Computed properties of ScTiCuAl3 (P3m1)

ScTiCuAl3 was built from Sc2CuGa3 (P3m1; itself a constructed crystal) by replacing Ga by Al, then making a 1 + 1 superlattice of Sc and Ti (0001) planes.

The geometry is from r2SCAN (our DFT code, 500 eV cutoff) under symmetry constraints. Single-point runs followed with the hybrid HSE06 (our DFT code). Values from PBEsol (GPAW) and the machine-learned potential MACE-MPA-0 follow a separate relaxation.

Computing times, on virtual CPUs of a shared AMD EPYC server
Method | k-points | One run
r2SCAN (our DFT code) | 10×10×6 | 51 s on 1 CPU
r2SCAN (GPAW) | 10×10×6 | not given
PBEsol (GPAW) | 10×10×6 | not given
revTPSS (VASP) | 10×10×6 | not given
OFR2 (VASP) | 10×10×6 | not given
HSE06 (our DFT code) | 10×10×6 | 48 s on 6 CPUs
MACE-MPA-0 | n/a | under 1 s on 1 CPU
One run is the wall time to compute the 6-atom cell from scratch, at fixed geometry with those k-points, plus any analysis of its bands, orbitals and charges, which differs between methods.

HSE06 tends to make a metal's bands too wide and its moments too large, so a GGA is often nearer to measurement. The density of states is a broadened average over interpolated bands, and can be 20% or more from the value at the Fermi level itself.

Property | Method and value
Formation energy (eV/atom) | r2SCAN gives −0.415, PBEsol gives −0.383, MACE-MPA-0 gives −0.361
Volume per atom (Å³) | r2SCAN gives 16.46, PBEsol gives 16.23, MACE-MPA-0 gives 16.32
Bulk modulus (GPa) | MACE-MPA-0 gives 88
Density of states within 0.4 eV of E_F (states/eV per atom) | r2SCAN gives 0.50, HSE06 gives 0.40, PBEsol gives 0.55

It has no band gap in r2SCAN, and the states at the Fermi level are mainly Ti d and Sc d. It has none in HSE06 either.

At 0 K, MACE-MPA-0 finds no imaginary vibration in a supercell of 48 atoms.

The crystal is trigonal, P3m1 (No. 156), with a = 4.307 Å, c = 6.145 Å. Its sites are Ti 1a (0, 0, 0.989); Sc 1a (0, 0, 0.482); Cu 1b (1/3, 2/3, 0.195); Al 1b (1/3, 2/3, 0.773), 1c (2/3, 1/3, 0.227), 1c (2/3, 1/3, 0.731).